Relaxed surfaces of TiNb15Ge12Si4Co16 (R3m)

Miller indices refer to the conventional cell with roughly a = 16.0 Å, c = 9.8 Å. A slab's termination, or an adsorbate's site, needn't be the most stable one. Unless it was free, the lattice is the bulk crystal's, which may come from another functional.

A (10-11) slab (32 Co, 24 Ge, 30 Nb, 8 Si and 2 Ti atoms), relaxed in r2SCAN with the first 48 atoms held:
96
Lattice="9.784 0 0 -3.2602 9.2249 0 0 0 28.8094" pbc="T T F"
Ge 4.89 0.004 11.389
Ge 1.63 2.304 11.396
Nb 6.513 2.317 11.383
Co 8.967 2.304 11.392
Ge -1.626 4.612 11.389
Nb 3.265 4.617 11.374
Co 5.682 4.628 11.359
Nb 0.014 6.913 11.383
Co 2.47 6.899 11.359
Si 4.888 6.912 11.382
Co -0.816 9.223 11.392
Nb 6.513 9.209 11.388
Co 5.685 8.039 13.333
Ge 8.169 1.137 13.404
Nb 3.247 1.151 13.407
Co 5.709 1.152 13.388
Nb 0.003 3.445 13.407
Co 2.429 3.435 13.429
Ge 4.888 3.456 13.392
Co -0.816 5.767 13.388
Ge 1.63 5.761 13.392
Nb 6.513 5.77 13.374
Ge -1.65 8.081 13.404
Nb 3.27 8.063 13.374
Ti 0.007 0.01 15.403
Co 2.427 0.018 15.418
Ge 4.897 0.001 15.388
Co -0.792 2.295 15.418
Si 1.615 2.283 15.394
Nb 6.543 2.299 15.394
Ge -1.631 4.617 15.388
Nb 3.253 4.6 15.392
Co 5.707 4.614 15.386
Nb -0.013 6.936 15.394
Co 2.449 6.919 15.386
Ge 4.908 6.941 15.38
Si 8.177 1.145 17.368
Nb 3.245 1.152 17.38
Co 5.758 1.154 17.383
Nb 0.005 3.443 17.38
Co 2.422 3.424 17.382
Ge 4.898 3.458 17.383
Co -0.831 5.813 17.383
Ge 1.628 5.77 17.383
Nb 6.527 5.789 17.381
Si -1.646 8.091 17.368
Nb 3.283 8.083 17.381
Co 5.732 8.106 17.389
Ge 8.118 4.539 7.339
Ge 1.575 9.166 7.339
Nb 6.461 2.243 7.435
Nb -0.038 6.839 7.435
Nb 6.44 9.106 7.423
Ge 1.511 2.137 7.459
Co 8.923 2.241 7.481
Ti 3.25 4.596 7.497
Co 5.672 4.619 7.529
Si 4.802 6.79 7.52
Co 2.465 6.887 7.529
Co -0.86 9.16 7.481
Co 2.475 3.5 9.349
Ge 8.147 1.149 9.401
Nb 3.269 1.157 9.368
Co 5.707 1.222 9.363
Nb 0.002 3.468 9.368
Si 4.88 3.468 9.378
Nb 6.517 5.749 9.391
Co -0.75 5.788 9.363
Si 1.644 5.756 9.378
Ge -1.632 8.064 9.401
Nb 3.249 8.06 9.391
Co 5.696 8.054 9.374
Nb 0 0 19.378
Co 2.438 0.04 19.375
Co -0.775 2.311 19.375
Si 1.625 2.297 19.369
Nb 6.536 2.288 19.389
Nb 3.248 4.593 19.393
Co 5.725 4.633 19.416
Ge 8.152 4.61 19.37
Nb -0.021 6.925 19.389
Co 2.461 6.941 19.416
Ge 4.891 6.916 19.381
Ge 1.63 9.223 19.37
Co 2.389 3.378 21.239
Nb 3.187 1.076 21.321
Co 5.68 1.111 21.291
Nb -0.048 3.364 21.321
Co -0.846 5.726 21.291
Nb 6.471 5.69 21.348
Nb 3.208 7.997 21.348
Co 5.677 8.027 21.308
Ge 8.101 1.069 21.403
Ge 4.824 3.369 21.387
Ge 1.569 5.671 21.387
Ge -1.692 7.994 21.403

A (10-11) slab (32 Co, 24 Ge, 30 Nb, 8 Si and 2 Ti atoms), relaxed in r2SCAN with the first 48 atoms held:
96
Lattice="9.784 0 0 -3.2602 9.2249 0 0 0 28.8234" pbc="T T F"
Si 8.177 1.145 11.424
Nb 3.245 1.152 11.437
Co 5.758 1.154 11.44
Nb 0.005 3.443 11.437
Co 2.422 3.424 11.439
Ge 4.898 3.458 11.44
Co -0.831 5.813 11.44
Ge 1.628 5.77 11.44
Nb 6.527 5.789 11.438
Si -1.646 8.091 11.424
Nb 3.283 8.083 11.438
Co 5.732 8.106 11.446
Nb 0.005 0.007 13.421
Co 2.422 0.018 13.406
Ge 4.898 0.002 13.436
Co -0.79 2.289 13.406
Si 1.628 2.302 13.429
Nb 6.538 2.303 13.43
Ge -1.63 4.619 13.436
Nb 3.252 4.599 13.435
Co 5.708 4.613 13.439
Nb -0.007 6.931 13.43
Co 2.447 6.919 13.439
Ge 4.893 6.919 13.443
Nb 3.252 1.16 15.421
Co 5.708 1.157 15.435
Ge 8.154 1.151 15.439
Co 2.425 3.429 15.38
Nb 0.01 3.453 15.421
Co -0.811 5.767 15.435
Ge -1.632 8.071 15.439
Ge 4.874 3.471 15.452
Ge 1.648 5.752 15.452
Nb 6.511 5.766 15.454
Co 5.693 8.05 15.476
Nb 3.267 8.06 15.454
Co 2.447 0.004 17.433
Ge 4.893 0.007 17.435
Co -0.811 2.309 17.433
Ge 1.648 2.331 17.428
Nb 6.511 2.326 17.441
Ge -1.624 4.616 17.435
Nb 0.023 6.914 17.441
Si 4.878 6.898 17.442
Nb 6.517 9.215 17.439
Ti 3.271 4.625 17.45
Co 5.691 4.633 17.465
Co 2.472 6.91 17.465
Ge 4.822 3.37 7.44
Ge 1.571 5.669 7.44
Nb 3.179 1.077 7.505
Co 5.682 1.114 7.532
Ge 8.103 1.054 7.46
Nb -0.044 3.356 7.505
Co -0.843 5.729 7.532
Nb 6.476 5.697 7.48
Ge -1.707 7.991 7.46
Nb 3.214 8.004 7.48
Co 5.691 8.047 7.515
Co 2.39 3.379 7.587
Co 2.44 0.037 9.448
Ge 4.888 0.001 9.45
Co -0.778 2.313 9.448
Nb 6.536 2.292 9.434
Ge -1.628 4.608 9.45
Nb 3.25 4.596 9.432
Co 5.727 4.64 9.407
Nb -0.017 6.926 9.434
Co 2.467 6.946 9.407
Ge 4.909 6.941 9.443
Ti 0 -0.001 9.455
Si 1.613 2.281 9.454
Nb 3.262 1.172 19.447
Ge 8.15 1.161 19.428
Nb 0.018 3.466 19.447
Si 4.876 3.487 19.414
Si 1.663 5.759 19.414
Nb 6.523 5.76 19.428
Ge -1.621 8.071 19.428
Nb 3.258 8.07 19.428
Co 5.706 1.229 19.459
Co 2.484 3.513 19.462
Co -0.742 5.789 19.459
Co 5.705 8.068 19.461
Co 8.939 2.266 21.347
Co 5.654 4.597 21.291
Si 4.798 6.785 21.303
Co 2.45 6.863 21.291
Co -0.842 9.183 21.347
Ge 1.565 2.213 21.449
Nb 6.451 2.258 21.381
Nb 3.208 4.536 21.377
Ge 8.098 4.542 21.448
Nb -0.021 6.835 21.381
Ge 1.584 9.149 21.448
Nb 6.47 9.149 21.395

A (11-20) slab (32 Co, 24 Ge, 30 Nb, 8 Si and 2 Ti atoms), relaxed in r2SCAN with the first 48 atoms held:
96
Lattice="9.784 0 0 3.2637 9.2274 0 0 0 28.8058" pbc="T T F"
Ti 0.007 0.02 11.425
Co 2.427 0.037 11.425
Ge 4.897 0.002 11.425
Nb 3.245 2.303 11.425
Co 5.758 2.307 11.425
Si 8.177 2.288 11.425
Si 1.628 4.604 11.425
Nb 6.538 4.605 11.425
Co 8.994 4.577 11.425
Co 2.425 6.857 11.425
Ge 4.874 6.939 11.425
Nb 9.794 6.904 11.425
Si 1.615 1.149 13.398
Nb 6.543 1.156 13.412
Co 8.993 1.175 13.396
Co 2.422 3.441 13.392
Nb 9.789 3.449 13.409
Ge 4.898 3.459 13.421
Nb 3.252 5.757 13.411
Co 5.708 5.768 13.421
Ge 8.154 5.768 13.428
Nb 6.511 8.089 13.411
Co 8.973 8.074 13.422
Ge 11.432 8.08 13.401
Nb 0.003 0.009 15.398
Co 2.429 0.023 15.378
Ge 4.888 0.002 15.415
Nb 3.253 2.306 15.405
Co 5.707 2.307 15.421
Ge 8.153 2.311 15.422
Nb 6.527 4.623 15.44
Ge 11.412 4.615 15.423
Co 2.447 6.921 15.418
Ge 4.893 6.925 15.416
Nb 9.777 6.92 15.433
Co 8.953 4.637 15.46
Nb 6.513 1.144 17.428
Ge 1.63 1.154 17.411
Co 8.968 1.154 17.418
Co 2.449 3.46 17.417
Ge 4.908 3.467 17.438
Nb 9.771 3.475 17.427
Nb 3.283 5.77 17.427
Co 5.732 5.789 17.442
Si 8.138 5.763 17.441
Nb 6.529 8.062 17.429
Co 8.945 8.055 17.447
Ge 11.422 8.073 17.418
Ge 4.822 0.091 7.429
Ge 8.098 2.395 7.41
Ge 11.353 4.693 7.412
Ge 4.834 7.018 7.424
Nb 9.735 0.098 7.496
Co 5.681 2.348 7.516
Nb 3.181 2.379 7.495
Nb 6.468 4.689 7.463
Co 8.94 4.657 7.502
Nb 9.741 7.002 7.47
Co 12.204 6.958 7.519
Co 2.388 0.08 7.572
Nb 6.539 1.168 9.421
Co 9.008 1.151 9.432
Co 2.437 3.419 9.435
Ge 4.891 3.46 9.436
Nb 9.784 3.453 9.43
Co 5.724 5.742 9.395
Nb 3.244 5.765 9.421
Ge 8.155 5.77 9.427
Nb 6.508 8.094 9.423
Co 8.992 8.053 9.395
Si 1.611 1.149 9.46
Ge 11.436 8.086 9.46
Co 5.7 2.226 19.446
Nb 3.264 2.295 19.431
Ge 8.133 2.324 19.414
Ge 1.633 4.615 19.412
Ti 6.511 4.623 19.403
Co 8.966 4.626 19.448
Co 2.518 6.896 19.446
Si 4.919 6.903 19.413
Nb 9.788 6.925 19.411
Nb 3.272 9.224 19.435
Co 5.746 9.172 19.442
Si 8.151 9.218 19.417
Si 8.039 5.909 21.237
Co 8.938 1.194 21.326
Co 2.415 3.502 21.327
Co 5.721 5.809 21.264
Co 8.913 8.095 21.27
Ge 1.565 1.245 21.432
Nb 6.458 1.211 21.371
Nb 9.725 3.53 21.377
Ge 4.848 3.558 21.397
Nb 3.237 5.837 21.365
Nb 6.474 8.142 21.361
Ge 11.355 8.146 21.432

A (02-21) slab (32 Co, 24 Ge, 30 Nb, 8 Si and 2 Ti atoms), relaxed in r2SCAN with the first 40 atoms held:
96
Lattice="11.2986 0 0 -0.0031 11.2986 0 0 0 26.0486" pbc="T T F"
Ge 5.651 0.003 11.63
Nb 0.006 2.804 11.617
Ge 2.828 2.825 11.63
Nb 5.655 2.833 11.646
Ge 8.478 2.82 11.625
Nb 8.464 5.643 11.646
Ge 11.294 5.647 11.63
Nb 2.822 5.666 11.624
Nb 0.005 8.485 11.614
Si 2.817 8.479 11.62
Nb 5.63 8.475 11.624
Ge 8.472 8.47 11.63
Si 0.004 11.292 11.598
Nb 2.811 11.291 11.614
Nb 8.492 11.292 11.617
Ge 5.645 5.652 11.653
Co 9.916 1.382 13.009
Co 1.413 4.237 13.039
Co 4.197 7.099 13
Co 1.41 9.886 12.995
Co 7.059 9.884 13.039
Co 4.267 1.44 13.067
Co 7.066 4.232 13.079
Co 9.856 7.032 13.067
Ge 0.002 2.82 14.447
Ge 2.851 5.652 14.447
Ge 5.645 8.446 14.447
Nb 2.822 8.474 14.433
Nb 0.003 11.293 14.436
Ge 8.476 11.296 14.447
Ge 2.83 0.003 14.452
Nb 5.655 0.014 14.455
Nb 2.846 2.833 14.457
Nb 8.463 2.835 14.458
Si 5.656 2.852 14.457
Ti 5.662 5.636 14.463
Si 8.445 5.642 14.457
Nb 11.283 5.643 14.455
Nb 8.464 8.452 14.457
Ge 11.294 8.469 14.452
Co 4.135 1.305 7.57
Co 1.389 4.224 7.561
Co 9.992 7.164 7.57
Co 1.441 9.855 7.616
Co 7.072 9.908 7.561
Ge 8.508 0.056 8.744
Ge 5.634 2.821 8.714
Ge 11.242 2.791 8.744
Ge 2.858 5.651 8.732
Ge 8.476 5.664 8.714
Ge 5.645 8.439 8.732
Nb 2.797 2.794 8.848
Nb 8.421 2.877 8.813
Nb 5.671 5.626 8.823
Nb 2.863 8.434 8.832
Si 0.037 8.514 8.805
Nb 8.502 8.501 8.848
Si 2.782 11.26 8.805
Nb 0.01 5.668 8.851
Ti 0.01 11.285 8.866
Nb 5.627 11.287 8.851
Co 1.391 1.356 10.232
Co 7.087 1.456 10.214
Co 9.842 4.211 10.214
Co 4.276 4.265 10.215
Co 7.032 7.021 10.215
Co 1.434 7.114 10.238
Co 4.182 9.862 10.238
Co 9.94 9.907 10.232
Co 7.053 1.448 15.838
Co 4.274 4.223 15.84
Co 9.85 4.245 15.838
Co 7.073 7.024 15.84
Co 1.426 1.383 15.866
Co 1.401 7.087 15.864
Co 4.209 9.896 15.864
Co 9.913 9.872 15.866
Nb 5.589 2.772 17.23
Nb 0.02 2.894 17.239
Nb 2.814 5.577 17.232
Si 5.688 5.609 17.244
Nb 8.525 5.709 17.23
Nb 5.719 8.483 17.232
Nb 8.402 11.278 17.239
Ge 2.813 2.807 17.326
Si 8.436 2.862 17.284
Ge 0.013 5.663 17.324
Nb 0.001 8.467 17.254
Ge 8.49 8.485 17.326
Nb 2.828 11.296 17.254
Ge 5.633 11.284 17.324
Ge 11.286 0.012 17.367
Ge 2.844 8.452 17.368
Co 7.054 4.244 18.438
Co 9.786 1.512 18.456
Co 4.351 6.946 18.458

A (01-12) slab (48 Co, 36 Ge, 45 Nb, 12 Si and 3 Ti atoms), relaxed in r2SCAN with the first 60 atoms held:
144
Lattice="9.784 0 0 0 15.9765 0 0 0 28.6322" pbc="T T F"
Ti 0.007 0 12.033
Co 2.427 0 12.049
Ge 4.897 0 12.015
Nb 0.003 3.973 12.022
Co 2.429 3.953 12.036
Ge 4.888 3.99 12.014
Nb 0.014 7.988 12.004
Co 2.47 7.988 11.976
Si 4.888 7.988 12.002
Nb 0.003 12.003 12.022
Co 2.429 12.023 12.036
Ge 4.888 11.986 12.014
Si 1.615 1.973 13.162
Nb 6.543 1.987 13.169
Co 8.993 1.971 13.188
Ge 1.63 5.986 13.167
Nb 6.513 6.002 13.156
Co 8.968 5.993 13.167
Ge 1.63 9.991 13.167
Nb 6.513 9.974 13.156
Co 8.968 9.984 13.167
Si 1.615 14.004 13.162
Nb 6.543 13.99 13.169
Co 8.993 14.005 13.188
Nb 3.245 0 14.315
Co 5.758 0 14.319
Si 8.177 0 14.301
Nb 3.253 3.98 14.319
Co 5.707 3.996 14.32
Ge 8.153 3.997 14.324
Nb 3.27 7.988 14.303
Co 5.685 7.988 14.256
Ge 8.134 7.988 14.338
Nb 3.253 11.996 14.319
Co 5.707 11.981 14.32
Ge 8.153 11.979 14.324
Nb 0.005 1.984 15.461
Co 2.422 1.967 15.454
Ge 4.898 1.996 15.471
Co 2.449 5.991 15.473
Ge 4.908 6.013 15.479
Nb 9.771 6.002 15.488
Co 2.449 9.985 15.473
Ge 4.908 9.964 15.479
Nb 9.771 9.975 15.488
Nb 0.005 13.993 15.461
Co 2.422 14.01 15.454
Ge 4.898 13.981 15.471
Si 1.628 0 16.616
Nb 6.538 0 16.617
Co 8.994 0 16.59
Ge 1.628 3.998 16.628
Nb 6.527 4.015 16.635
Co 8.953 4.035 16.65
Ge 1.637 7.988 16.628
Ti 6.531 7.988 16.646
Co 8.953 11.941 16.65
Ge 1.628 11.979 16.628
Nb 6.527 11.961 16.635
Co 8.951 7.988 16.663
Co 5.535 4.141 7.526
Co 5.485 7.988 7.544
Co 5.535 11.836 7.526
Nb 3.257 4.039 7.568
Ti 3.234 7.988 7.628
Nb 3.257 11.938 7.568
Nb 3.389 0 7.678
Ge 4.919 2.014 8.499
Ge 4.919 13.963 8.499
Co 2.405 1.983 8.573
Nb 9.759 1.994 8.581
Co 2.402 6.01 8.625
Si 4.851 6.04 8.562
Nb 9.771 6.011 8.593
Si 4.851 9.936 8.562
Co 2.402 9.966 8.625
Nb 9.771 9.965 8.593
Co 2.405 13.993 8.573
Nb 9.759 13.983 8.581
Nb 6.447 0 9.609
Co 8.952 0 9.623
Ge 1.573 0 9.731
Ge 1.588 3.989 9.716
Nb 6.496 4.005 9.698
Co 8.958 3.995 9.662
Si 1.596 7.988 9.706
Nb 6.494 7.988 9.694
Co 9.016 7.988 9.682
Ge 1.588 11.987 9.716
Nb 6.496 11.972 9.698
Co 8.958 11.981 9.662
Co 5.715 1.978 10.85
Ge 8.152 1.96 10.835
Co 5.682 6.028 10.844
Ge 8.144 5.99 10.843
Co 5.682 9.949 10.844
Ge 8.144 9.987 10.843
Co 5.715 13.998 10.85
Ge 8.152 14.016 10.835
Nb 3.254 1.986 10.895
Nb 3.264 6.006 10.88
Nb 3.264 9.97 10.88
Nb 3.254 13.99 10.895
Nb 3.262 1.985 17.778
Co 5.729 1.99 17.807
Ge 8.132 2.006 17.765
Nb 3.29 5.987 17.796
Co 5.735 6.004 17.801
Si 8.107 6.021 17.772
Nb 3.29 9.989 17.796
Co 5.735 9.972 17.801
Si 8.107 9.955 17.772
Nb 3.262 13.991 17.778
Co 5.729 13.986 17.807
Ge 8.132 13.971 17.765
Si 4.866 7.988 18.807
Co 2.373 0 18.875
Nb 9.765 0 18.919
Co 2.382 3.996 18.943
Ge 4.818 3.969 18.944
Nb 9.749 4.021 18.936
Nb 9.749 7.988 18.947
Co 2.382 11.98 18.943
Ge 4.818 12.007 18.944
Nb 9.749 11.956 18.936
Ge 4.83 0 18.952
Co 2.498 7.988 18.979
Ge 1.491 2.001 19.883
Ge 1.507 5.998 19.904
Ge 1.507 9.979 19.904
Ge 1.491 13.976 19.883
Co 8.818 1.999 20.039
Co 8.79 6.026 20.02
Co 8.79 9.951 20.02
Co 8.818 13.977 20.039
Nb 6.371 1.998 20.095
Nb 6.36 5.904 20.076
Nb 6.36 10.072 20.076
Nb 6.371 13.979 20.095
Si 7.85 7.988 20.845
Ge 7.978 0 20.954
Ge 7.992 3.985 20.976
Co 5.525 7.988 20.956
Ge 7.992 11.991 20.976

A (21-31) slab (48 Co, 36 Ge, 45 Nb, 12 Si and 3 Ti atoms), relaxed in r2SCAN with the first 60 atoms held:
144
Lattice="9.784 0 0 0.0035 15.9809 0 0 0 28.6301" pbc="T T F"
Si 1.615 1.981 12.024
Nb 6.543 1.995 12.015
Co 8.993 2.003 12.038
Ge 1.628 5.996 12.002
Nb 6.527 6.011 11.991
Co 8.953 6.033 11.981
Ge 1.638 9.987 12.003
Nb 6.529 9.984 11.988
Co 8.945 9.986 11.969
Co 8.949 13.928 11.973
Ge 1.614 13.999 12.014
Nb 6.534 13.969 11.997
Nb 9.777 7.997 13.146
Nb 9.776 11.983 13.143
Ti 0.007 0.017 13.168
Co 2.427 0.032 13.176
Ge 4.897 0.002 13.159
Nb 0.005 3.979 13.164
Co 2.422 3.964 13.175
Ge 4.898 3.993 13.159
Co 2.447 7.99 13.16
Ge 4.893 7.992 13.163
Co 2.448 11.987 13.157
Ge 4.894 11.984 13.163
Nb 3.245 1.995 14.309
Co 5.758 1.998 14.311
Si 8.177 1.982 14.302
Nb 3.252 5.979 14.316
Co 5.708 5.993 14.313
Ge 8.154 5.997 14.307
Nb 3.267 9.986 14.334
Ge 8.152 9.988 14.315
Nb 3.251 14.002 14.309
Co 5.712 13.983 14.311
Ge 8.172 14 14.295
Co 5.693 9.988 14.358
Si 1.615 0.009 15.441
Co 8.994 3.964 15.446
Nb 6.543 0.008 15.457
Co 8.993 0.032 15.453
Si 1.628 3.987 15.459
Nb 6.538 3.988 15.46
Ge 1.648 7.986 15.486
Nb 6.511 7.999 15.481
Co 8.973 7.991 15.464
Ge 1.633 11.992 15.463
Nb 6.517 11.979 15.476
Co 8.971 11.988 15.463
Nb 0.005 1.995 16.6
Co 2.422 1.997 16.581
Ge 4.898 1.998 16.615
Co 2.425 5.939 16.586
Nb 0.01 5.98 16.609
Ge 4.874 6.01 16.627
Nb 0.023 9.987 16.628
Si 4.878 9.973 16.636
Nb 0.006 14.003 16.604
Co 2.433 14.025 16.593
Ge 4.892 13.988 16.615
Co 2.472 9.995 16.651
Ge 7.982 1.994 7.683
Ge 7.947 5.992 7.693
Co 5.568 10.027 7.652
Ge 8.003 13.99 7.652
Si 7.861 9.979 7.789
Nb 6.359 3.963 8.537
Nb 6.38 15.971 8.549
Co 8.808 3.991 8.596
Ti 6.381 7.951 8.601
Co 8.781 8.025 8.6
Co 8.793 11.956 8.613
Nb 6.368 12.074 8.553
Co 8.82 15.977 8.594
Ge 1.484 3.995 8.747
Ge 1.502 7.993 8.722
Ge 1.503 11.98 8.729
Ge 1.498 15.979 8.746
Ge 4.826 1.991 9.692
Nb 9.764 1.992 9.721
Co 2.396 5.995 9.681
Ge 4.841 5.972 9.692
Nb 9.748 6.012 9.688
Co 2.486 9.986 9.657
Nb 9.746 9.985 9.676
Co 2.386 13.978 9.688
Ge 4.821 14.005 9.692
Nb 9.754 13.967 9.699
Co 2.374 1.996 9.752
Si 4.849 9.987 9.782
Co 5.733 0.003 10.826
Nb 3.26 3.981 10.85
Co 5.727 3.986 10.829
Nb 3.287 7.984 10.824
Co 5.728 8.015 10.833
Si 8.117 7.998 10.841
Nb 3.282 11.992 10.833
Co 5.736 11.966 10.836
Nb 3.257 0.009 10.858
Ge 8.13 4.001 10.867
Si 8.124 11.977 10.851
Ge 8.153 15.973 10.892
Nb 3.255 0.008 17.734
Nb 3.26 3.994 17.736
Ti 3.268 8.009 17.731
Nb 3.27 11.97 17.744
Co 5.712 0.02 17.786
Ge 8.136 0.019 17.811
Co 5.715 3.978 17.785
Ge 8.139 3.98 17.811
Co 5.69 8.028 17.782
Ge 8.148 7.989 17.785
Co 5.688 11.952 17.785
Ge 8.151 11.989 17.786
Ge 1.59 2.001 18.928
Ge 1.609 6.014 18.894
Nb 6.493 6.013 18.93
Si 1.614 9.974 18.897
Nb 6.501 9.985 18.92
Co 9.024 9.99 18.948
Ge 1.593 13.981 18.912
Nb 6.496 13.968 18.936
Nb 6.437 2.002 19.026
Co 8.96 1.999 18.993
Co 8.968 5.998 18.969
Co 8.964 13.98 18.973
Nb 9.772 4.009 20.048
Co 2.406 8.031 20.009
Si 4.835 8.044 20.017
Nb 9.773 8.011 20.033
Co 2.41 11.946 20.014
Nb 9.771 11.959 20.037
Co 2.407 0.01 20.055
Co 2.411 3.992 20.054
Ge 4.925 4.029 20.142
Si 4.866 11.927 20.073
Ge 4.923 15.963 20.135
Nb 9.768 15.979 20.052
Nb 3.408 2.004 20.951
Nb 3.249 6.053 21.055
Co 5.518 6.178 21.108
Nb 3.207 9.976 21.078
Co 5.499 9.963 21.088
Co 5.523 13.829 21.113
Nb 3.26 13.936 21.058

A (10-10) slab (48 Co, 36 Ge, 45 Nb, 12 Si and 3 Ti atoms), relaxed in r2SCAN with the first 72 atoms held:
144
Lattice="9.7876 0 0 0 15.9765 0 0 0 29.7229" pbc="T T F"
Co 0.844 7.988 11.944
Ge 8.167 7.988 11.949
Co 0.789 0 12.009
Nb 3.25 0 11.987
Si 8.147 0 12.002
Co 0.832 4.035 11.95
Nb 3.259 4.008 11.966
Ge 8.16 3.997 11.972
Nb 3.253 7.988 11.959
Co 0.832 11.941 11.95
Nb 3.259 11.969 11.966
Ge 8.16 11.979 11.972
Ge 4.905 1.975 13.139
Co 7.369 1.971 13.142
Nb 9.778 1.984 13.134
Nb 0.01 6.002 13.109
Ge 4.894 5.993 13.132
Co 7.341 5.993 13.126
Nb 0.01 9.975 13.109
Ge 4.894 9.984 13.132
Co 7.341 9.984 13.126
Ge 4.905 14.001 13.139
Co 7.369 14.005 13.142
Nb 9.778 13.993 13.134
Si 1.62 0 14.28
Co 4.011 0 14.28
Ti 6.546 0 14.28
Ge 1.632 3.998 14.276
Co 4.079 3.992 14.279
Nb 6.535 3.973 14.28
Ge 1.635 7.988 14.284
Co 4.095 7.988 14.327
Nb 6.521 7.988 14.296
Ge 1.632 11.979 14.276
Co 4.079 11.984 14.279
Nb 6.535 12.003 14.28
Co 0.789 1.967 15.415
Nb 3.25 1.986 15.426
Si 8.147 1.973 15.419
Co 0.816 5.991 15.435
Ge 8.157 5.986 15.432
Co 0.816 9.985 15.435
Ge 8.157 9.991 15.432
Co 0.789 14.01 15.415
Nb 3.25 13.991 15.426
Si 8.147 14.004 15.419
Nb 3.272 6.001 15.451
Nb 3.272 9.975 15.451
Ge 4.905 0 16.561
Co 7.369 0 16.556
Nb 9.778 0 16.571
Ge 4.897 3.991 16.584
Co 7.357 3.953 16.562
Nb 9.784 3.98 16.578
Si 4.884 7.988 16.614
Co 7.314 7.988 16.621
Nb 9.775 7.988 16.599
Ge 4.897 11.986 16.584
Co 7.357 12.023 16.562
Nb 9.784 11.996 16.578
Ge 1.632 1.996 17.744
Co 4.079 1.996 17.738
Nb 6.535 1.986 17.721
Nb 6.515 6.004 17.746
Nb 6.515 9.972 17.746
Ge 1.632 13.981 17.744
Co 4.079 13.981 17.738
Nb 6.535 13.99 17.721
Ge 1.642 6.013 17.751
Co 4.106 6.017 17.754
Ge 1.642 9.964 17.751
Co 4.106 9.959 17.754
Si 1.91 7.988 7.727
Co 4.241 7.988 7.651
Co 0.96 6.067 8.64
Co 0.96 9.909 8.64
Co 0.901 1.978 8.65
Ge 8.297 1.994 8.721
Nb 3.386 5.965 8.65
Ge 8.333 6.022 8.737
Nb 3.386 10.012 8.65
Ge 8.333 9.955 8.737
Co 0.901 13.998 8.65
Ge 8.297 13.983 8.721
Ge 4.938 3.958 9.618
Co 7.286 7.988 9.642
Ge 4.938 12.018 9.618
Nb 0.086 0 9.726
Co 7.441 0 9.741
Nb 0.099 3.996 9.673
Co 7.424 3.998 9.651
Ti 0.066 7.988 9.672
Nb 0.099 11.98 9.673
Co 7.424 11.978 9.651
Si 4.966 7.988 9.769
Ge 5.025 0 9.886
Co 4.079 1.994 10.786
Nb 6.536 2.027 10.811
Si 1.643 6.016 10.834
Co 4.056 6.033 10.819
Nb 6.516 5.982 10.799
Co 4.056 9.943 10.819
Si 1.643 9.961 10.834
Nb 6.516 9.995 10.799
Nb 6.536 13.95 10.811
Co 4.079 13.982 10.786
Ge 1.695 2.002 10.87
Ge 1.695 13.974 10.87
Ti 3.28 7.988 18.835
Co 0.851 0 18.946
Ge 8.222 0 18.917
Co 0.793 3.996 18.882
Nb 3.275 4.017 18.869
Ge 8.174 4.007 18.899
Co 0.736 7.988 18.885
Si 8.168 7.988 18.934
Co 0.793 11.981 18.882
Nb 3.275 11.959 18.869
Ge 8.174 11.969 18.899
Nb 3.346 0 18.959
Co 7.375 1.993 20.048
Si 4.927 6.027 20.02
Co 7.323 6.019 20.046
Si 4.927 9.95 20.02
Co 7.323 9.957 20.046
Co 7.375 13.984 20.048
Nb 0.039 2.031 20.056
Ge 4.883 2.044 20.088
Nb 0.055 6.003 20.104
Nb 0.055 9.973 20.104
Nb 0.039 13.946 20.056
Ge 4.883 13.933 20.088
Nb 6.375 0 20.911
Nb 6.554 4.022 21.108
Co 4.158 4.136 21.082
Ge 1.606 7.988 21.149
Co 4.113 7.988 21.102
Nb 6.508 7.988 21.126
Co 4.158 11.84 21.082
Nb 6.554 11.955 21.108
Ge 1.625 3.943 21.202
Ge 1.625 12.033 21.202
Nb 3.075 5.984 21.994
Nb 3.075 9.993 21.994
